Relaxed structures: Fm-3m Pb(100) on Pnnm CuSe2(010)

6 cells of Pb(100) on 4 of CuSe2(010), with [001] along [100]; the film is strained by +0.9% and +0.4% in the plane and −1.1% along its normal. The learned potential PET-MAD placed the film on the substrate, for up to three pairs of terminations. DFT then relaxed up to 6 Å on each side of the interface, with the rest of the substrate held and the rest of the film rigid, and the same atoms of each slab alone.

The interface (Cu16Pb30Se32), relaxed in r2SCAN+rVV10:
78
Lattice="0 5.006 0 -14.9485 0 0 0 0 38.4" pbc="T T F"
Se -11.22 3.913 7.693
Se -7.483 3.913 7.693
Se -3.746 3.913 7.693
Se -0.009 3.913 7.693
Cu -13.088 2.552 8.605
Cu -9.351 2.552 8.605
Cu -5.614 2.552 8.605
Cu -1.877 2.552 8.605
Se -11.217 0.889 8.966
Se -7.48 0.889 8.966
Se -3.743 0.889 8.966
Se -0.006 0.889 8.966
Se -13.085 3.469 10.885
Se -9.348 3.469 10.885
Se -5.611 3.469 10.885
Se -1.874 3.469 10.885
Cu -11.218 0.02 11.517
Cu -7.481 0.02 11.517
Cu -3.744 0.02 11.517
Cu -0.007 0.02 11.517
Se -13.084 1.563 12.247
Se -9.347 1.563 12.247
Se -5.609 1.563 12.247
Se -1.872 1.563 12.247
Se -0.004 4.008 13.971
Se -11.214 4.054 13.966
Se -7.478 4.089 13.963
Se -3.741 4.056 13.967
Cu -13.082 2.497 14.682
Cu -1.873 2.498 14.682
Cu -9.342 2.555 14.675
Cu -5.613 2.558 14.677
Se -0.004 0.896 15.349
Se -11.202 0.959 15.333
Se -7.478 1.004 15.324
Se -3.754 0.961 15.333
Se -13.06 3.322 17.181
Se -1.897 3.327 17.184
Se -9.311 3.486 17.166
Se -5.641 3.49 17.164
Cu -7.476 0.063 17.584
Cu -0.004 4.849 17.569
Cu -11.199 4.945 17.552
Cu -3.757 4.952 17.553
Se -13.062 1.266 18.451
Se -1.895 1.272 18.455
Se -9.311 1.484 18.552
Se -5.645 1.492 18.556
Pb -7.492 2.535 20.726
Pb -0.023 4.827 20.862
Pb -12.458 2.518 21.008
Pb -2.548 2.526 21
Pb -10.099 4.875 21.055
Pb -4.911 4.879 21.066
Pb -7.507 0.085 23.266
Pb -0.031 2.448 23.278
Pb -12.501 0.066 23.392
Pb -2.505 0.071 23.388
Pb -9.948 2.492 23.411
Pb -5.057 2.494 23.417
Pb -12.486 2.463 25.782
Pb -7.503 2.463 25.782
Pb -2.52 2.463 25.782
Pb -9.994 4.966 25.782
Pb -5.011 4.966 25.782
Pb -0.029 4.966 25.782
Pb -9.993 2.462 28.311
Pb -5.011 2.462 28.311
Pb -0.028 2.462 28.311
Pb -12.485 4.965 28.311
Pb -7.502 4.965 28.311
Pb -2.519 4.965 28.311
Pb -12.482 2.46 30.649
Pb -7.5 2.46 30.649
Pb -2.517 2.46 30.649
Pb -9.991 4.963 30.649
Pb -5.008 4.963 30.649
Pb -0.025 4.963 30.649

The strained slab of Fm-3m Pb(100) alone (Pb30), relaxed in r2SCAN+rVV10:
30
Lattice="0 5.006 0 -14.9485 0 0 0 0 23.04" pbc="T T F"
Pb -12.487 2.478 6.682
Pb -7.506 2.477 6.681
Pb -2.52 2.476 6.681
Pb -9.993 4.977 6.681
Pb -5.01 4.978 6.682
Pb -0.029 4.978 6.681
Pb -9.996 2.476 8.966
Pb -5.013 2.478 8.966
Pb -0.031 2.477 8.966
Pb -12.488 4.981 8.966
Pb -7.504 4.981 8.966
Pb -2.522 4.98 8.966
Pb -12.487 2.477 11.519
Pb -7.505 2.477 11.519
Pb -2.522 2.477 11.519
Pb -9.996 4.98 11.519
Pb -5.013 4.98 11.519
Pb -0.03 4.98 11.519
Pb -9.995 2.476 14.049
Pb -5.012 2.476 14.049
Pb -0.029 2.476 14.049
Pb -12.486 4.979 14.049
Pb -7.503 4.979 14.049
Pb -2.521 4.979 14.049
Pb -12.484 2.474 16.387
Pb -7.501 2.474 16.387
Pb -2.518 2.474 16.387
Pb -9.993 4.977 16.387
Pb -5.01 4.977 16.387
Pb -0.027 4.977 16.387
